Relaxed crystal structures

Pr2Zn17 (R-3m), relaxed in PBE:
{"group": "R-3m", "cell": {"a": 9.074, "c": 13.282}, "sites": [["Pr", "6c", 0, 0, 0.3353], ["Zn", "6c", 0, 0, 0.0983], ["Zn", "9d", 0.5, 0, 0.5], ["Zn", "18f", 0.2923, 0, 0], ["Zn", "18h", 0.1629, 0.8371, 0.4872]]}

PrZn2 (Imma), relaxed in PBE:
{"group": "Imma", "cell": {"a": 4.624, "b": 7.509, "c": 7.603}, "sites": [["Pr", "4e", 0, 0.25, 0.5373], ["Zn", "8h", 0, 0.0547, 0.1652]]}

Pr3Zn11 (Immm), relaxed in PBE:
{"group": "Immm", "cell": {"a": 4.305, "b": 9.03, "c": 14.657}, "sites": [["Pr", "2a", 0, 0, 0], ["Pr", "4i", 0, 0, 0.2822], ["Zn", "2c", 0.5, 0.5, 0], ["Zn", "4h", 0.5, 0.2381, 0], ["Zn", "8l", 0, 0.352, 0.3403], ["Zn", "8l", 0, 0.3361, 0.0985]]}

Pr3Zn11 (Immm), relaxed in PBE:
{"group": "Immm", "cell": {"a": 4.489, "b": 8.955, "c": 13.418}, "sites": [["Pr", "2a", 0, 0, 0], ["Pr", "4i", 0, 0, 0.2964], ["Zn", "2d", 0.5, 0, 0.5], ["Zn", "4h", 0, 0.1848, 0.5], ["Zn", "8l", 0, 0.3596, 0.3431], ["Zn", "8l", 0, 0.2806, 0.1395]]}

PrZn2 (Fd-3m), relaxed in PBE:
{"group": "Fd-3m", "origin": 2, "cell": {"a": 7.95}, "sites": [["Pr", "8a", 0.125, 0.125, 0.125], ["Zn", "16d", 0.5, 0.5, 0.5]]}

PrZn3 (Pnma), relaxed in PBE:
{"group": "Pnma", "cell": {"a": 6.67, "b": 4.61, "c": 10.433}, "sites": [["Pr", "4c", 0.2623, 0.25, 0.6493], ["Zn", "4c", 0.2393, 0.25, 0.9505], ["Zn", "4c", 0.9273, 0.25, 0.1399], ["Zn", "4c", 0.5471, 0.25, 0.1224]]}

Pr2Zn3 (Immm), relaxed in PBE:
{"group": "Immm", "cell": {"a": 4.292, "b": 5.771, "c": 9.502}, "sites": [["Pr", "4j", 0.5, 0, 0.2998], ["Zn", "4h", 0, 0.2471, 0.5], ["Zn", "2a", 0, 0, 0]]}

Pr2CdZn2 (Immm), relaxed in PBE:
{"group": "Immm", "cell": {"a": 4.436, "b": 6.086, "c": 9.282}, "sites": [["Pr", "4j", 0.5, 0, 0.2893], ["Zn", "4h", 0, 0.2165, 0.5], ["Cd", "2a", 0, 0, 0]]}

PrZn2 (P6/mmm), relaxed in PBE:
{"group": "P6/mmm", "cell": {"a": 4.585, "c": 3.698}, "sites": [["Pr", "1a", 0, 0, 0], ["Zn", "2d", "1/3", "2/3", 0.5]]}

PrZn (Cmcm), relaxed in PBE:
{"group": "Cmcm", "cell": {"a": 3.716, "b": 12.188, "c": 4.586}, "sites": [["Pr", "4c", 0, 0.1524, 0.25], ["Zn", "4c", 0, 0.4373, 0.25]]}
